Relaxed structures: F-43m BN(110) on Pnnm PtO2(010)

3 cells of BN(110) on 2 of PtO2(010), with [1-1-2] along [100]; the film is strained by +1.8% and +0.9% in the plane and −0.2% along its normal. The learned potential PET-MAD placed the film on the substrate, for up to three pairs of terminations. DFT then relaxed up to 6 Å on each side of the interface, with the rest of the substrate held and the rest of the film rigid, and the same atoms of each slab alone.

The interface (33 B, 33 N, 40 O and 20 Pt atoms), relaxed in r2SCAN+rVV10:
126
Lattice="0 4.5014 0 -6.3087 0 0 0 0 50.4" pbc="T T F"
O -3.156 2.664 7.121
O -0.002 2.664 7.121
Pt -4.734 2.214 8.211
Pt -1.58 2.214 8.211
O -3.157 1.612 9.293
O -0.003 1.612 9.293
O -4.733 3.913 9.258
O -1.579 3.913 9.258
Pt -3.156 0.003 10.424
Pt -0.002 0.003 10.424
O -4.733 0.632 11.507
O -1.579 0.632 11.507
O -3.155 2.891 11.593
O 0 2.891 11.593
Pt -4.731 2.251 12.67
Pt -1.577 2.251 12.67
O -3.154 1.621 13.754
O 0 1.621 13.754
O -4.731 3.872 13.848
O -1.577 3.872 13.848
Pt -3.154 0 14.932
Pt 0 0 14.932
O -4.731 0.629 16.017
O -1.577 0.629 16.017
O -3.154 2.88 16.11
O 0 2.88 16.11
Pt -4.731 2.251 17.195
Pt -1.577 2.251 17.195
O -3.154 1.621 18.279
O 0 1.621 18.279
O -4.731 3.872 18.372
O -1.577 3.872 18.372
Pt -3.154 0 19.457
Pt 0 0 19.457
O -4.731 0.629 20.542
O -1.577 0.629 20.542
O -3.154 2.88 20.635
O 0 2.88 20.635
Pt -4.731 2.251 21.72
Pt -1.577 2.251 21.72
O -3.154 1.621 22.804
O 0 1.621 22.804
O -4.731 3.872 22.897
O -1.577 3.872 22.897
Pt -6.307 0.001 23.971
Pt -3.151 0.001 23.974
O -4.741 0.643 25.022
O -1.565 0.662 25.044
O -3.116 2.872 25.126
O -6.29 2.911 25.17
Pt -4.682 2.249 26.216
Pt -1.551 2.277 26.249
O -6.261 1.612 27.309
O -3.162 1.585 27.276
O -4.54 3.853 27.272
O -1.574 3.975 27.374
Pt -3.108 4.412 28.503
Pt -0.143 0.032 28.595
O -2.526 2.795 29.383
O -4.756 0.254 29.567
N -2.415 0.819 30.622
B -3.021 2.28 30.565
N -0.305 3.872 30.649
B -5.08 3.84 30.703
B -0.951 0.693 30.784
N -4.513 2.423 30.753
B -0.893 3.044 31.842
N -4.53 0.103 31.944
B -2.975 0.056 31.882
B -5.058 1.602 31.878
N -0.337 1.585 31.854
N -2.438 3.08 31.902
N -2.433 0.833 33.172
B -0.87 0.816 33.176
N -4.549 2.341 33.195
B -2.968 2.334 33.161
B -5.068 3.837 33.183
N -0.339 3.825 33.157
N -4.545 0.082 34.442
B -2.968 0.082 34.442
B -5.071 1.582 34.442
N -0.34 1.582 34.442
N -2.442 3.082 34.442
B -0.865 3.082 34.442
N -2.442 0.832 35.716
B -0.865 0.832 35.716
N -4.545 2.332 35.716
B -2.968 2.332 35.716
B -5.071 3.833 35.716
N -0.34 3.833 35.716
N -4.545 0.082 36.991
B -2.968 0.082 36.991
B -5.071 1.582 36.991
N -0.34 1.582 36.991
N -2.442 3.082 36.991
B -0.865 3.082 36.991
N -2.442 0.832 38.265
B -0.865 0.832 38.265
N -4.545 2.332 38.265
B -2.968 2.332 38.265
B -5.071 3.833 38.265
N -0.34 3.833 38.265
N -4.545 0.082 39.54
B -2.968 0.082 39.54
B -5.071 1.582 39.54
N -0.34 1.582 39.54
N -2.442 3.082 39.54
B -0.865 3.082 39.54
N -2.444 0.831 40.802
B -0.868 0.828 40.787
N -4.547 2.331 40.802
B -2.971 2.329 40.787
B -5.074 3.829 40.787
N -0.341 3.832 40.802
N -4.533 0.103 42.113
B -2.972 0.078 42.129
B -5.075 1.579 42.129
N -0.327 1.603 42.113
N -2.43 3.104 42.113
B -0.869 3.079 42.129
B -0.977 0.676 43.116
B -3.08 2.176 43.116
B -5.183 3.677 43.116
N -2.407 0.891 43.329
N -4.51 2.391 43.329
N -0.304 3.892 43.329

The strained slab of F-43m BN(110) alone (33 B and 33 N atoms), relaxed in r2SCAN+rVV10:
66
Lattice="0 4.5014 0 -6.3087 0 0 0 0 25.92" pbc="T T F"
N -2.385 0.931 6.617
N -4.488 2.432 6.618
N -0.282 3.934 6.617
B -0.951 0.722 6.822
B -3.054 2.221 6.822
B -5.157 3.722 6.822
N -4.511 0.142 7.834
B -2.952 0.116 7.812
B -5.055 1.617 7.812
N -0.306 1.643 7.834
N -2.408 3.143 7.834
B -0.849 3.118 7.811
N -2.422 0.871 9.147
N -4.525 2.372 9.147
N -0.319 3.873 9.147
B -0.848 0.869 9.157
B -2.951 2.368 9.157
B -5.053 3.869 9.158
N -4.521 0.126 10.411
B -2.944 0.126 10.411
B -5.047 1.626 10.411
N -0.316 1.626 10.411
N -2.419 3.127 10.411
B -0.842 3.127 10.411
N -2.419 0.876 11.686
B -0.842 0.876 11.686
N -4.521 2.376 11.686
B -2.944 2.376 11.686
B -5.047 3.877 11.686
N -0.316 3.877 11.686
N -4.521 0.126 12.96
B -2.944 0.126 12.96
B -5.047 1.626 12.96
N -0.316 1.626 12.96
N -2.419 3.127 12.96
B -0.842 3.127 12.96
N -2.419 0.876 14.235
B -0.842 0.876 14.235
N -4.521 2.376 14.235
B -2.944 2.376 14.235
B -5.047 3.877 14.235
N -0.316 3.877 14.235
N -4.521 0.126 15.509
B -2.944 0.126 15.509
B -5.047 1.626 15.509
N -0.316 1.626 15.509
N -2.419 3.127 15.509
B -0.842 3.127 15.509
N -2.42 0.875 16.772
B -0.844 0.872 16.756
N -4.523 2.375 16.772
B -2.947 2.373 16.756
B -5.05 3.873 16.756
N -0.317 3.876 16.772
N -4.509 0.147 18.082
B -2.948 0.122 18.098
B -5.051 1.623 18.098
N -0.303 1.647 18.082
N -2.406 3.148 18.082
B -0.845 3.123 18.098
B -0.953 0.72 19.085
B -3.056 2.22 19.085
B -5.159 3.721 19.085
N -2.383 0.935 19.298
N -4.486 2.435 19.298
N -0.28 3.936 19.298
